Relaxed structures: Ir3Ga on amorphous HfO2

The learned potential PET-MAD made the oxide and the electrode by melting and quenching. DFT then relaxed the atoms toward forces of 0.1 eV/Å.

A periodic stack of oxide and electrode (Ga20Hf42Ir59O84), relaxed in r2SCAN:
205
Lattice="10.5 0 0 0 10.5 0 0 0 26.5088" pbc="T T T"
O 8.758 3.283 0.19
Hf 3.788 5.924 0.169
Hf 5.28 0.34 0.356
O 1.133 2.364 0.878
O 6.872 9.365 0.859
Hf 6.782 7.206 0.968
O 0.066 7.926 1.164
O 8.884 0.913 1.603
O 0.561 4.91 1.555
O 5.432 5.847 1.577
O 3.25 4.434 1.666
O 3.078 7.017 1.774
O 4.466 9.653 1.795
Hf 10.265 9.812 1.936
O 1.732 9.938 1.966
O 5.903 1.324 2.112
O 8.412 6.654 2.207
Hf 1.77 3.406 2.525
Hf 10.391 6.448 2.583
O 6.364 7.836 2.934
Hf 3.038 8.784 2.912
Hf 6.666 9.807 2.89
Hf 4.137 5.59 3.135
O 8.753 9.053 3.192
Hf 8.926 2.004 3.342
O 2.741 1.877 3.582
O 0.047 3.264 3.567
O 10.396 0.436 3.696
Hf 4.773 1.864 3.655
O 1.15 7.611 3.722
O 5.129 3.9 3.767
O 7.647 0.714 4.215
O 7.816 3.487 4.157
O 2.463 4.697 4.225
Hf 7.914 7.234 4.221
O 5.096 10.427 4.18
O 9.427 5.758 4.294
O 4.006 7.278 4.271
O 2.328 9.706 4.739
Hf 1.323 1.047 5.067
O 7.166 8.943 5.144
O 6.377 6.136 5.169
Hf 9.072 10.043 5.311
Hf 9.465 4.01 5.421
O 9.785 1.951 5.464
Hf 6.283 4.035 5.513
O 9.643 8.094 5.487
O 5.59 2.057 5.574
Hf 1.175 8.251 5.69
Hf 6.12 0.017 5.987
Hf 4.705 7.036 6.177
O 2.074 2.487 6.348
Hf 2.37 4.572 6.265
O 4.771 9.023 6.347
O 0.462 10.16 6.291
O 4.481 4.785 6.447
O 2.598 6.793 6.43
O 0.407 4.957 6.461
O 7.912 4.217 6.666
O 7.979 0.197 6.863
Ga 1.832 2.119 8.343
Ga 10.262 5.17 8.313
Ir 4.665 9.472 8.279
Ga 5.364 1.415 8.388
Ga 4.45 4.866 8.589
Ir 3.159 7.098 8.613
Ir 1.033 8.928 8.697
Ir 8.78 0.1 8.758
Ir 8.579 7.198 8.759
Ir 7.925 4.558 8.956
Ir 6.1 6.62 9.163
Ir 2.054 4.474 9.307
Ir 10.114 2.876 9.479
Ir 6.867 9.055 9.492
Ir 2.816 0.188 9.661
Ir 7.418 2.103 9.696
Ir 0.821 6.742 9.828
Ir 3.97 2.724 9.873
Ir 0.31 0.421 10.265
Ga 9.543 8.684 10.413
Ir 5.873 4.171 10.613
Ir 4.295 8.445 10.588
Ir 5.299 0.491 10.718
Ga 8.185 6.237 10.978
Ir 1.777 2.296 11.147
Ir 3.018 6.236 11.117
Ir 8.059 0.245 11.267
Ir 8.472 3.774 11.395
Ir 0.426 4.59 11.424
Ir 1.744 8.857 11.399
Ir 5.682 6.454 11.864
Ir 6.393 8.989 12.108
Ir 10.222 7.053 12.236
Ir 6.581 2.176 12.332
Ir 9.959 1.883 12.437
Ir 3.99 2.089 12.608
Ga 3.99 9.85 12.734
Ir 10.052 9.786 12.717
Ir 4.026 4.711 13.028
Ir 1.844 0.523 13.104
Ga 7.018 4.696 13.143
Ir 1.666 5.783 13.413
Ir 3.717 7.365 13.394
Ga 8.153 7.862 13.366
Ir 1.75 3.169 13.634
Ir 9.827 4.272 13.774
Ir 7.751 10.465 13.886
Ir 1.336 8.384 13.976
Ga 8.177 2.412 14.404
Ga 5.507 0.843 14.6
Ir 5.663 6.156 14.641
Ir 5.656 8.807 14.606
Ir 5.694 3.299 14.809
Ga 0.291 1.476 14.863
Ir 9.86 6.589 14.87
Ir 3.246 1.619 15.195
Ir 9.658 9.181 15.29
Ga 3.451 4.159 15.536
Ir 7.951 4.901 15.557
Ir 1.071 4.909 15.841
Ir 7.679 7.491 15.823
Ir 3.257 8.162 15.784
Ir 1.632 10.155 15.947
Ir 8.921 1.041 16.475
Ga 9.849 3.41 16.71
Ir 0.918 7.571 16.669
Ga 7.049 9.899 16.734
Ir 4.554 10.164 16.711
Ir 5.418 7.573 16.944
Ga 7.186 2.817 16.99
Ir 5.613 4.845 17.125
Ir 3.299 6.066 17.144
Ir 4.696 2.274 17.255
Ga 10.403 9.554 17.731
Ir 2.125 3.352 17.775
Ga 2.812 0.725 18.043
Ir 0.526 1.429 18.049
Ga 1.13 5.74 18.322
Ga 6.151 6.391 18.999
O 5.566 1.973 19.434
Hf 4.27 3.493 19.643
O 8.32 0.172 19.934
O 0.225 5.457 19.999
O 7.614 6.874 20.223
O 5.731 9.334 20.286
Hf 1.285 3.599 20.435
Hf 10.153 0.423 20.508
O 2.937 4.886 20.519
O 5.075 6.808 20.492
Hf 6.507 0.589 20.552
O 2.957 2.329 20.848
O 10.229 2.402 20.966
O 1.642 10.272 21.098
O 5.414 4.292 21.248
Hf 9.313 6.366 21.191
O 10.005 8.597 21.304
Hf 6.371 8.019 21.571
O 8.681 4.531 21.875
Hf 4.044 5.844 21.887
O 7.354 1.898 21.969
Hf 3.104 0.778 22.206
O 5.045 0.794 22.2
Hf 1.399 8.528 22.153
Hf 6.895 3.756 22.415
O 2.314 6.755 22.355
O 1.073 3.818 22.543
O 7.159 9.783 22.471
O 9.814 0.585 22.616
O 8.062 7.342 22.784
O 10.417 6.492 22.935
O 3.131 9.348 22.947
Hf 9.865 2.658 23.02
O 5.034 7.421 23.04
Hf 9.013 9.238 23.328
O 3.51 4.672 23.479
Hf 6.567 0.897 23.773
Hf 1.469 5.405 23.815
O 0.588 9.036 23.837
O 5.593 2.803 23.919
O 2.603 1.57 24.001
O 7.089 5.008 23.981
O 8.097 2.561 24.198
O 9.939 4.363 24.356
Hf 8.819 6.187 24.43
Hf 4.058 8.467 24.572
O 8.18 10.473 24.699
Hf 3.796 3.159 24.8
O 5.246 10.117 24.892
O 0.103 2.003 25.047
O 9.174 8.071 25.072
O 2.61 6.97 25.165
O 2.126 4.212 25.522
Hf 6.975 3.852 25.636
O 0.261 6.136 25.584
Hf 0.712 8.167 25.744
O 2.469 9.496 25.691
Hf 1.772 0.891 25.907
O 6.707 1.642 26.035
O 4.985 4.302 26.001
O 5.1 7.387 26.045
Hf 8.864 1.267 26.067
O 7.712 5.797 26.204
Hf 0.167 3.973 26.268
O 3.681 1.589 26.367
O 10.482 10.271 26.395

A periodic stack of oxide and electrode (Ga20Hf42Ir59O84), relaxed in r2SCAN:
205
Lattice="10.5 0 0 0 10.5 0 0 0 26.4208" pbc="T T T"
O 0.696 1.096 0.08
Hf 7.649 0.46 0.179
Hf 5.374 3.296 0.25
O 6.647 9.245 0.328
O 4.606 1.352 0.428
O 9.313 8.29 0.396
O 7.22 2.314 0.789
O 0.965 5.998 1.026
Hf 2.395 7.655 1.048
O 3.704 9.24 1.159
O 9.157 0.245 1.514
O 3.972 3.384 1.668
O 2.314 1.19 1.839
O 6.881 7.019 1.784
O 4.037 6.725 1.939
Hf 5.426 8.511 1.879
O 6.157 4.377 1.951
Hf 0.292 1.475 2.105
O 9.827 3.4 2.05
Hf 9.795 8.787 2.336
O 5.792 10.384 2.527
Hf 4.244 1.396 2.565
O 1.33 8.339 2.594
Hf 7.607 3.192 2.744
Hf 0.163 5.133 2.724
O 9.428 6.756 2.79
Hf 4.25 4.964 2.854
O 2.203 4.763 3.162
O 8.088 8.91 3.382
O 6.132 2.067 3.529
O 0.205 10.389 3.486
Hf 7.463 6.788 3.744
O 8.543 1.621 3.878
O 3.382 0.215 3.99
O 8.292 4.753 3.963
O 5.716 8.118 4
Hf 7.103 0.133 4.126
O 0.681 2.278 4.099
O 3.725 2.755 4.244
O 5.567 5.424 4.346
Hf 1.771 9.46 4.568
O 0.431 5.009 4.858
Hf 2.012 3.529 4.961
O 2.994 7.757 5.013
O 0.423 7.942 5.067
Hf 9.877 1.28 5.395
O 8.238 7.06 5.542
O 5.675 10.479 5.544
O 8.47 10.224 5.712
Hf 4.038 1.306 5.814
Hf 4.71 8.548 5.756
O 3.048 5.048 5.945
Hf 9.002 4.961 5.994
Hf 1.598 6.514 5.98
O 0.522 10.224 6.109
O 3.172 9.949 6.183
Hf 5.266 5.011 6.253
O 9.458 2.967 6.432
Hf 9.461 8.514 6.42
O 2.239 2.148 6.464
O 7.163 4.658 6.598
O 4.943 2.985 6.737
O 5.337 6.968 6.823
O 10.252 6.278 6.91
Ir 3.364 9.814 8.232
Ir 0.621 9.805 8.296
Ga 1.986 1.46 8.409
Ga 5.679 0.012 8.506
Ga 8.4 3.309 8.505
Ir 0.902 7.02 8.521
Ga 5.267 3.049 8.611
Ga 6.728 7.037 8.812
Ga 3.351 7.293 8.898
Ga 8.896 0.15 9.101
Ir 8.976 8.072 9.1
Ga 1.477 4.838 9.37
Ir 7.033 1.665 9.676
Ir 9.322 5.239 9.763
Ir 4.067 1.519 10.05
Ir 6.61 4.65 10.005
Ir 6.959 9.375 10.321
Ir 1.793 8.768 10.395
Ga 4.355 9.277 10.415
Ir 1.784 2.752 10.473
Ir 3.903 4.35 10.454
Ir 0.41 0.445 10.683
Ir 9.547 2.67 10.73
Ir 5.04 6.751 10.679
Ir 7.765 6.832 11.153
Ir 10.415 7.137 11.242
Ir 2.464 6.362 11.459
Ir 0.377 4.645 11.891
Ga 8.808 10.396 11.921
Ga 6.515 2.524 11.975
Ir 2.57 0.34 12.165
Ir 5.305 0.347 12.183
Ir 8.224 4.512 12.212
Ir 3.78 2.67 12.419
Ir 5.548 4.753 12.479
Ga 6.383 8.529 12.64
Ir 3.806 8.392 12.667
Ir 0.708 2.109 12.752
Ga 1.051 9.007 12.897
Ir 8.982 8.157 13.061
Ir 8.627 2.027 13.259
Ir 0.943 6.553 13.679
Ir 3.675 6.074 13.815
Ir 2.042 4.08 13.9
Ir 7.099 6.44 13.889
Ga 6.984 0.36 14.117
Ir 9.953 3.992 14.383
Ga 4.196 10.351 14.398
Ir 2.489 1.595 14.649
Ir 7.249 3.937 14.579
Ga 10.473 0.734 14.704
Ga 4.521 3.286 14.758
Ir 5.223 7.977 14.928
Ir 2.604 8.163 15.14
Ir 9.255 6.378 15.166
Ir 10.476 8.738 15.195
Ir 7.753 8.799 15.337
Ir 5.442 5.42 15.761
Ir 8.355 1.871 15.869
Ir 2.016 5.734 15.918
Ir 1.234 3.298 16.29
Ir 6.193 0.56 16.521
Ir 1.75 10.259 16.507
Ir 6.123 3.073 16.828
Ir 4.179 9.481 16.84
Ir 3.908 1.559 16.955
Ir 9.65 10.476 16.991
Ir 7.792 5.261 17.183
Ir 6.382 7.521 17.25
Ir 3.559 4.15 17.268
Ir 3.814 6.986 17.312
Ir 1.231 7.697 17.341
Ir 9.094 7.735 17.352
Ir 10.371 5.479 17.453
Ga 9.46 3.175 17.59
Ir 1.071 1.581 17.957
Ga 7.485 9.576 18.049
Ir 5.52 5.315 18.401
Ga 2.074 5.641 18.728
O 9.033 2.706 19.423
Hf 3.518 1.905 19.738
O 1.612 2.597 19.726
O 6.996 10.334 19.745
O 5.413 2.588 19.929
Hf 8.461 5.116 19.86
Hf 7.339 1.851 20.151
O 4.986 5.326 20.438
O 3.817 0.197 20.554
O 2.165 5.869 20.625
O 4.728 8.087 20.58
O 7.678 6.684 20.699
O 0.462 0.372 20.758
O 10.192 4.564 20.885
Hf 0.027 2.337 20.952
O 7.342 3.849 20.97
Hf 5.513 9.814 20.996
O 10.046 7.595 21.281
Hf 3.821 6.693 21.507
O 8.728 1.577 21.721
Hf 5.416 3.774 21.664
O 3.588 2.766 21.827
O 6.233 1.183 21.889
Hf 0.442 9.323 21.881
Hf 0.559 6.012 21.96
O 2.042 7.946 22.226
Hf 8.067 7.482 22.446
O 6.408 8.95 22.656
O 0.91 2.563 22.797
O 4.159 4.998 22.843
O 9.187 9.259 22.905
O 9.19 5.804 23.041
Hf 7.552 1.521 23.386
O 6.631 6.052 23.368
O 6.502 3.268 23.507
Hf 2.721 3.405 23.541
O 1.602 5.172 23.5
O 4.261 7.522 23.501
O 0.978 9.966 23.782
O 8.949 2.88 24.201
Hf 7.979 4.657 24.183
Hf 2.441 8.31 24.249
O 0.427 7.394 24.326
Hf 4.928 5.811 24.589
Hf 5.747 9.034 24.592
O 2.481 1.738 24.733
Hf 0.271 1.915 24.704
O 7.929 8.112 24.671
O 6.52 0.443 24.779
O 3.842 9.72 24.843
Hf 9.871 9.041 24.893
O 9.056 0.498 25.072
O 4.101 4.008 25.216
O 0.791 3.679 25.42
Hf 0.694 5.626 25.437
O 2.712 6.688 25.562
O 6.556 4.962 25.74
O 9.085 5.618 25.733
O 5.588 7.342 25.784
O 1.565 9.055 26.125
Hf 2.74 0.445 26.293
Hf 7.64 6.985 26.35

A periodic stack of oxide and electrode (Ga20Hf42Ir59O84), relaxed in r2SCAN:
205
Lattice="10.5 0 0 0 10.5 0 0 0 26.0452" pbc="T T T"
O 6.135 1.135 0.108
Hf 1.017 4.643 0.299
Hf 6.053 9.755 0.798
O 7.954 2.753 0.972
O 10.155 3.598 1.227
O 6.883 5.601 1.155
O 1.595 6.432 1.238
O 9.446 6.401 1.169
Hf 9.873 1.389 1.335
O 4.667 3.128 1.282
O 7.226 8.139 1.412
O 2.29 8.937 1.514
O 3.601 0.681 1.627
O 4.195 6.68 1.661
O 2.297 4.093 1.818
Hf 0.2 7.906 1.938
O 9.892 9.794 1.933
Hf 6.222 2.079 2.047
Hf 8.486 4.603 2.131
O 7.157 0.258 2.27
O 5.096 9.04 2.424
O 1.193 1.55 2.464
Hf 3.144 2.415 2.7
Hf 6.003 7.116 2.68
Hf 2.834 5.713 3.037
O 7.212 3.338 3.248
Hf 3.277 9.006 3.242
O 9.329 1.487 3.346
O 1.677 7.588 3.506
O 7.387 5.889 3.604
Hf 8.454 9.868 3.594
O 4.969 1.583 3.667
O 9.616 7.907 3.663
O 3.993 4.263 3.799
O 9.562 4.361 3.9
O 4.289 7.281 4.176
O 7.167 8.406 4.22
Hf 0.704 1.174 4.367
O 2.051 10.045 4.443
O 2.305 2.364 4.575
O 1.728 5.141 4.656
Hf 8.296 2.76 4.84
O 7.554 0.745 5.038
O 10.033 10.037 4.955
Hf 8.208 6.864 5.062
Hf 0.725 8.396 5.237
Hf 5.497 1.087 5.57
O 10.182 2.524 5.696
Hf 3.237 3.847 5.715
Hf 0.112 4.686 5.753
O 10.172 6.713 5.797
O 6.587 2.939 5.944
O 4.943 9.626 5.863
O 8.435 4.757 6.155
O 2.474 7.78 6.199
O 6.575 6.772 6.332
Hf 4.583 7.713 6.31
O 4.197 2.279 6.405
O 4.416 5.359 6.621
Hf 6.417 4.741 6.833
O 1.657 3.998 6.952
Ga 8.207 0.117 7.256
Ir 9.773 1.945 7.786
Ga 1.773 0.362 8.04
Ga 1.709 7.965 7.975
Ir 10.289 9.467 8.117
Ir 5.987 10.036 8.111
Ir 8.967 4.405 8.438
Ga 5.949 1.981 8.74
Ir 1.73 2.799 8.682
Ga 4.102 5.574 8.812
Ir 4.052 8.337 8.996
Ga 7.399 6.702 9.118
Ir 9.914 6.888 9.153
Ir 3.849 0.407 9.332
Ir 6.478 4.454 9.41
Ir 8.145 9.038 9.485
Ir 4.018 3.281 9.756
Ir 8.369 2.25 9.902
Ga 0.643 4.637 9.935
Ir 0.114 0.992 10.039
Ir 2.111 6.758 10.019
Ir 6.5 0.251 10.592
Ir 5.862 8.063 10.695
Ir 0.179 8.836 10.715
Ir 8.708 4.58 11.042
Ir 1.973 2.582 11.187
Ir 2.156 10.386 11.276
Ir 6.354 2.815 11.476
Ga 3.999 6.464 11.602
Ir 8.294 7.487 11.63
Ir 4.304 1.315 11.807
Ir 0.214 6.412 11.832
Ir 6.406 5.634 11.94
Ir 8.758 10.185 11.861
Ga 4.408 9.362 12.345
Ir 4.127 3.919 12.378
Ir 2.075 8.12 12.501
Ir 8.584 2.341 12.618
Ir 0.393 1.106 12.675
Ir 0.214 3.886 12.678
Ir 6.512 0.465 13.175
Ir 6.199 7.975 13.311
Ir 2.297 5.587 13.404
Ir 8.795 5.61 13.521
Ga 2.263 2.933 13.812
Ir 6.53 3.797 13.812
Ir 2.806 0.096 13.929
Ir 8.572 8.303 14.107
Ga 4.932 5.762 14.216
Ga 0.52 9.611 14.221
Ir 0.369 7.109 14.317
Ir 4.564 2.119 14.386
Ir 8.804 0.344 14.486
Ir 3.777 8.078 14.657
Ir 10.428 2.317 14.876
Ir 5.039 10.259 15.285
Ir 0.448 4.75 15.396
Ir 6.85 1.699 15.464
Ir 8.483 3.855 15.558
Ir 6.668 8.189 15.922
Ir 2.389 6.285 15.977
Ir 8.855 6.529 16.019
Ir 2.392 2.508 16.214
Ir 5.846 4.048 16.291
Ir 1.548 8.754 16.292
Ir 9.099 9.126 16.519
Ir 4.806 6.477 16.606
Ga 2.938 0.177 16.887
Ir 9.028 1.424 16.943
Ir 4.864 1.728 17.263
Ga 3.554 4.346 17.346
Ga 0.389 6.76 17.403
Ga 6.929 10.316 17.36
Ga 0.442 2.928 17.537
Ir 4.71 9.024 17.528
Ga 6.99 6.069 17.638
Ga 0.381 10.483 17.639
Ir 9.066 4.58 17.922
Ga 7.235 2.782 17.971
O 0.952 6.793 19.343
O 3.863 4.41 19.393
O 4.056 8.077 19.393
O 0.78 10.295 19.565
O 1.248 3.136 19.725
O 6.67 6.542 19.653
Hf 4.564 2.543 19.759
O 6.675 2.919 19.85
O 9.555 4.906 20.053
Hf 4.482 6.256 20.296
O 9.078 8.573 20.322
Hf 1.026 5 20.378
Hf 0.543 8.439 20.376
Hf 7.615 4.784 20.455
O 3.328 1.057 20.577
Hf 0.687 1.491 20.639
O 6.384 10.128 20.577
Hf 4.223 9.627 20.689
Hf 7.242 8.273 20.846
O 9.287 1.516 21.026
O 2.773 5.852 21.376
O 2.268 9.093 21.436
Hf 7.299 1.565 21.497
O 5.647 5.127 21.533
O 5.138 7.817 21.641
O 5.281 2.044 21.757
O 8.065 6.156 22.032
O 7.66 3.514 22.177
O 0.592 4.881 22.331
O 0.258 7.657 22.285
O 1.568 1.986 22.379
O 4.529 10.098 22.748
O 7.28 8.75 22.76
Hf 3.623 1.533 22.853
O 3.661 3.705 23.279
Hf 6.647 4.971 23.296
O 7.485 0.892 23.392
Hf 2.429 5.308 23.37
Hf 9.717 6.186 23.363
Hf 1.555 8.86 23.384
O 10.352 10.24 23.393
Hf 5.331 8.439 23.657
O 3.178 7.367 23.782
O 2.294 0.138 23.918
Hf 8.548 9.702 24.133
Hf 0.599 1.689 24.181
O 5.989 6.581 24.399
O 9.468 2.665 24.478
O 8.31 5.301 24.562
O 0.808 5.876 24.637
O 9.173 7.784 24.61
O 6.071 3.546 24.665
O 3.846 1.567 24.932
O 1.724 3.302 25.007
Hf 7.611 2.154 25.061
O 6.819 8.91 25.142
Hf 4.155 3.453 25.402
O 3.258 5.329 25.399
O 1.553 8.615 25.381
O 4.319 9.003 25.641
O 8.724 0.442 25.748
Hf 7.661 6.884 25.835
O 0.902 0.934 26.041
Hf 3.041 7.299 26.03
Hf 2.682 10.441 26.04

A periodic stack of oxide and electrode (Ga20Hf42Ir59O84), relaxed in r2SCAN:
205
Lattice="10.5 0 0 0 10.5 0 0 0 26.7339" pbc="T T T"
O 5.438 0.778 0.104
Hf 3.872 7.47 0.261
Hf 3.795 2.536 0.554
Hf 7.961 7.439 0.583
O 1.983 1.556 0.704
O 7.895 0.018 0.861
O 4.865 5.834 0.934
O 9.625 3.07 1.045
O 9.774 6.336 1.139
O 3.626 9.388 1.064
O 2.101 6.717 1.276
O 6.022 8.067 1.326
O 7.374 5.557 1.447
Hf 7.609 2.075 1.46
O 5.696 3.229 1.536
Hf 5.595 10.07 1.662
O 1.247 9.721 1.809
Hf 9.744 9.805 1.938
O 3.174 3.92 2.103
Hf 9.282 4.752 2.23
O 3.984 1.366 2.322
O 8.421 8.288 2.397
O 9.268 0.949 2.873
O 6.519 0.953 2.882
Hf 6.006 6.083 2.9
O 7.997 3.331 2.958
Hf 2.386 5.693 2.992
Hf 2.646 10.494 3.068
O 0.587 4.522 3.177
O 4.109 6.702 3.32
Hf 4.465 3.078 3.487
O 4.679 9.752 3.496
O 8.312 5.76 3.838
O 1.697 1.493 3.97
O 10.123 9.158 4.021
O 5.867 4.443 4.125
O 6.313 7.509 4.293
Hf 8.331 7.888 4.371
Hf 1.046 3.219 4.636
O 2.965 4.257 4.691
O 1.756 6.666 4.654
O 2.495 9.226 4.702
Hf 5.946 0.435 4.872
Hf 9.198 0.692 4.853
Hf 7.735 3.744 4.95
Hf 4.368 8.212 4.899
O 7.742 9.773 4.941
O 4.602 1.877 5.014
O 9.666 2.744 4.969
O 7.413 1.796 5.454
Hf 0.807 8.513 5.67
O 9.517 7.361 5.886
O 5.212 9.529 6.044
O 0.104 0.019 6.144
O 0.839 4.405 6.334
Hf 2.592 5.531 6.412
O 4.012 6.956 6.402
O 8.298 4.754 6.504
Hf 9.921 5.701 7.043
O 1.228 6.976 7.046
Ga 0.17 0.194 8.043
Ga 6.758 0.303 8.129
Ga 3.678 2.626 8.108
Ga 4.303 7.253 8.318
Ir 0.611 8.259 8.651
Ir 3.742 4.867 8.989
Ga 7.955 7.471 9.001
Ir 1.956 1.361 9.31
Ir 6.149 5.818 9.285
Ir 3.018 9.245 9.257
Ir 5.845 8.849 9.437
Ir 8.7 9.817 9.354
Ir 4.662 0.751 9.46
Ga 8.106 3.983 9.474
Ir 1.232 3.868 9.561
Ir 9.89 5.876 9.627
Ir 9.569 1.884 9.891
Ir 5.701 3.263 9.862
Ir 1.972 6.397 9.87
Ir 7.015 0.824 10.642
Ir 0.642 9.998 10.633
Ga 9.721 7.992 10.971
Ga 3.121 3.505 11.298
Ga 5.417 7.193 11.287
Ir 7.721 5.875 11.502
Ir 2.592 8.411 11.531
Ir 0.866 2.288 11.644
Ir 2.814 0.588 11.746
Ir 5.025 9.809 11.74
Ga 9.928 4.426 11.779
Ir 7.801 2.911 11.933
Ir 7.56 8.687 11.951
Ir 5.031 1.999 12.076
Ir 3.375 5.917 12.122
Ga 5.703 4.481 12.247
Ir 0.82 6.48 12.245
Ir 9.309 0.598 12.267
Ir 0.527 9.095 13.107
Ir 6.835 0.433 13.341
Ir 1.753 4.002 13.548
Ir 9.109 7.064 13.468
Ir 4.12 8.23 13.521
Ir 6.428 6.913 13.691
Ir 9.776 2.765 13.76
Ir 1.499 1.105 13.92
Ir 8.014 4.792 13.883
Ir 4.209 0.306 14.113
Ir 4.319 4.97 14.326
Ir 8.714 9.477 14.301
Ir 6.244 2.862 14.422
Ir 2.178 6.569 14.418
Ga 3.602 2.655 14.719
Ir 10.355 5.18 15.095
Ir 2.231 9.187 15.081
Ir 6.199 9.185 15.143
Ir 0.051 7.812 15.466
Ir 4.595 7.139 15.718
Ir 7.82 0.933 15.768
Ir 0.06 0.132 15.904
Ir 0.675 2.74 15.917
Ir 6.483 5.371 15.906
Ir 8.392 3.514 16.093
Ir 2.312 4.706 16.247
Ir 2.603 0.937 16.368
Ir 5.276 1.394 16.486
Ir 8.728 6.314 16.873
Ir 4.206 9.46 16.911
Ir 8.613 9.027 16.974
Ir 2.372 7.31 17.058
Ga 9.534 1.738 17.445
Ir 6.436 7.533 17.377
Ga 6.208 3.471 17.477
Ga 3.562 2.972 17.571
Ga 0.481 5.719 17.557
Ga 0.592 8.929 17.699
Ga 6.538 10.174 17.712
Ir 4.465 5.398 17.762
Ga 4.233 7.776 18.657
Ga 8.288 7.63 18.938
O 9.809 1.516 19.25
O 0.705 8.944 19.663
Hf 0.593 0.297 20.307
O 6.404 1.876 20.416
O 8.364 3.988 20.449
O 2.041 5.548 20.487
Hf 8.321 2.077 20.597
O 4.194 7.811 20.586
Hf 4.297 5.694 20.658
Hf 0.628 6.948 20.664
O 8.923 7.41 20.706
O 3.791 3.7 20.872
O 6.763 9.443 20.862
O 3.821 0.51 21.184
O 9.392 0.015 21.255
O 6.125 5.761 21.389
O 0.52 2.408 21.496
Hf 8.085 5.519 21.641
Hf 4.939 2.232 21.7
Hf 1.835 3.901 21.73
Hf 4.915 9.39 21.667
O 10.293 5.444 21.899
Hf 8.158 8.963 22.144
O 1.313 0.13 22.168
O 1.289 7.796 22.173
O 8.407 1.899 22.586
O 3.435 5.855 22.816
O 3.137 2.616 23.035
Hf 10.267 1.128 23.136
O 5.911 3.168 23.145
O 8.052 7.146 23.08
O 5.048 0.643 23.244
O 3.46 9.023 23.175
O 6.283 8.929 23.277
Hf 2.901 0.582 23.374
O 8.252 4.561 23.446
O 1.483 4.347 23.616
O 9.293 9.907 23.739
Hf 2.406 7.393 23.774
Hf 10.175 5.022 24.028
Hf 7.496 2.757 24.209
O 0.387 6.848 24.442
Hf 6.481 7.139 24.417
Hf 3.531 4.4 24.526
O 1.216 0.869 24.646
O 9.812 2.649 24.584
O 5.369 5.514 24.78
O 7.276 0.798 24.877
Hf 5.497 10.204 24.995
O 3.519 0.255 25.322
O 4.846 8.171 25.368
O 2.831 6.104 25.483
O 4.829 3.345 25.743
O 7.279 8.689 25.688
Hf 8.734 10.101 25.683
O 7.584 6.137 25.784
O 1.999 8.368 25.803
O 2.395 3.411 25.956
O 0.174 4.79 25.989
Hf 0.488 2.678 26.318
O 7.48 3.144 26.273
Hf 0.71 6.738 26.479
Hf 1.865 10.277 26.503
Hf 6.174 4.69 26.576
O 10.291 0.498 26.691
O 9.707 8.488 26.71
